Relaxed surfaces of MgTi3N4 (Pm-3m)

Miller indices refer to the conventional cell with roughly a = 4.2 Å. A slab's termination, or an adsorbate's site, needn't be the most stable one. Unless it was free, the lattice is the bulk crystal's, which may come from another functional.

A (100) slab (2 Mg, 8 N and 6 Ti atoms), relaxed in r2SCAN with the first 8 atoms held:
16
Lattice="4.2331 0 0 0 4.2331 0 0 0 21.0497" pbc="T T F"
Mg 0 0 6.032
N 2.117 0 6.139
N 0 2.117 6.139
Ti 2.117 2.117 6.254
N 0 0 8.217
Ti 2.117 0 8.217
Ti 0 2.117 8.217
N 2.117 2.117 8.217
Mg 0 0 10.323
Ti 2.117 2.117 10.304
N 2.117 0 10.397
N 0 2.117 10.397
Ti 2.117 0 12.334
Ti 0 2.117 12.334
N 0 0 12.529
N 2.117 2.117 12.501

A (100) slab (2 Mg, 8 N and 6 Ti atoms), relaxed in r2SCAN with the first 8 atoms held:
16
Lattice="4.2331 0 0 0 4.2331 0 0 0 21.0497" pbc="T T F"
N 0 0 6.049
N 2.117 2.117 6.069
Ti 2.117 0 6.248
Ti 0 2.117 6.248
Mg 0 0 8.217
N 2.117 0 8.217
N 0 2.117 8.217
Ti 2.117 2.117 8.217
N 0 0 10.312
Ti 2.117 0 10.351
Ti 0 2.117 10.351
N 2.117 2.117 10.386
Ti 2.117 2.117 12.326
N 2.117 0 12.43
N 0 2.117 12.43
Mg 0 0 12.528

A (100) slab with O added as an adsorbate (4 Mg, 16 N, 1 O and 12 Ti atoms), relaxed in r2SCAN with the first 16 atoms held:
33
Lattice="4.2331 4.2331 0 -4.2331 4.2331 0 0 0 21.0497" pbc="T T F"
Mg 0 0 6.032
Mg 0 4.233 6.032
N 0 2.117 6.139
N -2.117 4.233 6.139
N 2.117 4.233 6.139
N 0 6.35 6.139
Ti -2.117 2.117 6.254
Ti 2.117 2.117 6.254
N 0 0 8.217
N -2.117 2.117 8.217
Ti 0 2.117 8.217
N 2.117 2.117 8.217
Ti -2.117 4.233 8.217
N 0 4.233 8.217
Ti 2.117 4.233 8.217
Ti 0 6.35 8.217
Ti -2.029 2.117 10.322
N 0 2.117 10.309
Ti 2.029 2.117 10.322
Mg 0 0.015 10.366
N -2.117 4.233 10.406
Mg 0 4.219 10.366
N 2.116 4.233 10.406
N -0.001 6.35 10.401
Ti -0.001 6.35 12.33
Ti -2.117 4.233 12.364
Ti 2.116 4.234 12.364
N -0.001 4.292 12.546
N -2.107 6.35 12.452
N 2.106 6.35 12.452
N -0.001 8.407 12.546
Ti 0.001 2.117 12.973
O 0.003 2.117 14.593

A (100) slab with O added as an adsorbate (4 Mg, 16 N, 1 O and 12 Ti atoms), relaxed in r2SCAN with the first 16 atoms held:
33
Lattice="4.2331 4.2331 0 -4.2331 4.2331 0 0 0 21.0497" pbc="T T F"
N 0 0 6.049
N 0 4.233 6.049
N -2.117 2.117 6.069
N 2.117 2.117 6.069
Ti 0 2.117 6.248
Ti -2.117 4.233 6.248
Ti 2.117 4.233 6.248
Ti 0 6.35 6.248
Mg 0 0 8.217
Ti -2.117 2.117 8.217
N 0 2.117 8.217
Ti 2.117 2.117 8.217
N -2.117 4.233 8.217
Mg 0 4.233 8.217
N 2.117 4.233 8.217
N 0 6.35 8.217
N 0 0 10.338
N 0 4.233 10.338
N -2.117 2.117 10.41
Ti 0.036 2.117 10.432
N 2.117 2.117 10.363
Ti 2.117 4.197 10.431
Ti -2.116 4.269 10.432
Ti -0.036 6.35 10.431
N -0.048 2.117 12.406
N -2.116 4.186 12.406
N 2.117 4.281 12.406
N 0.048 6.35 12.406
Ti 2.116 6.349 12.356
Mg 0 0 12.62
Mg 0 4.233 12.62
Ti 2.117 2.117 12.852
O 2.118 2.118 14.487

A (100) slab (4 Mg, 16 N and 12 Ti atoms), relaxed in r2SCAN with the first 16 atoms held:
32
Lattice="4.2331 4.2331 0 -4.2331 4.2331 0 0 0 21.0497" pbc="T T F"
N 0 0 6.049
N 0 4.233 6.049
N -2.117 2.117 6.069
N 2.117 2.117 6.069
Ti 0 2.117 6.248
Ti -2.117 4.233 6.248
Ti 2.117 4.233 6.248
Ti 0 6.35 6.248
Mg 0 0 8.217
Ti -2.117 2.117 8.217
N 0 2.117 8.217
Ti 2.117 2.117 8.217
N -2.117 4.233 8.217
Mg 0 4.233 8.217
N 2.117 4.233 8.217
N 0 6.35 8.217
N 0 0 10.308
Ti 0 2.117 10.348
Ti -2.116 4.233 10.348
N 0 4.233 10.308
Ti 2.117 4.233 10.348
Ti 0 6.35 10.348
N -2.117 2.117 10.387
N 2.117 2.117 10.387
Ti 2.117 2.117 12.322
Ti 2.116 6.349 12.322
N 0 2.117 12.426
N -2.116 4.233 12.426
N 2.117 4.233 12.426
N 0 6.35 12.426
Mg 0 0 12.522
Mg 0 4.233 12.522

A (100) slab (4 Mg, 16 N and 12 Ti atoms), relaxed in HSE06+D4 with the first 16 atoms held:
32
Lattice="4.2331 4.2331 0 -4.2331 4.2331 0 0 0 21.0497" pbc="T T F"
N 0 0 6.049
N 0 4.233 6.049
N -2.117 2.117 6.069
N 2.117 2.117 6.069
Ti 0 2.117 6.248
Ti -2.117 4.233 6.248
Ti 2.117 4.233 6.248
Ti 0 6.35 6.248
Mg 0 0 8.217
Ti -2.117 2.117 8.217
N 0 2.117 8.217
Ti 2.117 2.117 8.217
N -2.117 4.233 8.217
Mg 0 4.233 8.217
N 2.117 4.233 8.217
N 0 6.35 8.217
N 0 0 10.276
N -2.117 2.117 10.349
Ti 0 2.117 10.304
N 2.117 2.117 10.349
Ti -2.117 4.233 10.304
N 0 4.233 10.276
Ti 2.117 4.233 10.304
Ti 0 6.35 10.304
Ti -2.117 2.117 12.259
Ti 2.117 2.117 12.259
Mg 0 0 12.449
N 0 2.117 12.363
N -2.117 4.233 12.363
Mg 0 4.233 12.449
N 2.117 4.233 12.363
N 0 6.35 12.363

A (100) slab with O added as an adsorbate (4 Mg, 16 N, 1 O and 12 Ti atoms), relaxed in HSE06+D4 with the first 16 atoms held:
33
Lattice="4.2331 4.2331 0 -4.2331 4.2331 0 0 0 21.0497" pbc="T T F"
N 0 0 6.049
N 0 4.233 6.049
N -2.117 2.117 6.069
N 2.117 2.117 6.069
Ti 0 2.117 6.248
Ti -2.117 4.233 6.248
Ti 2.117 4.233 6.248
Ti 0 6.35 6.248
Mg 0 0 8.217
Ti -2.117 2.117 8.217
N 0 2.117 8.217
Ti 2.117 2.117 8.217
N -2.117 4.233 8.217
Mg 0 4.233 8.217
N 2.117 4.233 8.217
N 0 6.35 8.217
N 0 0 10.299
N 2.117 2.117 10.332
N 0 4.233 10.299
N -2.117 2.117 10.37
Ti 0.035 2.117 10.384
Ti 2.117 4.198 10.384
Ti -2.116 4.269 10.384
Ti -0.035 6.35 10.384
N -0.056 2.117 12.335
N -2.116 4.177 12.335
N 2.117 4.29 12.335
N 0.057 6.35 12.335
Ti 2.116 6.349 12.292
Mg 0 0 12.54
Mg 0 4.233 12.54
Ti 2.117 2.117 12.771
O 2.118 2.118 14.389
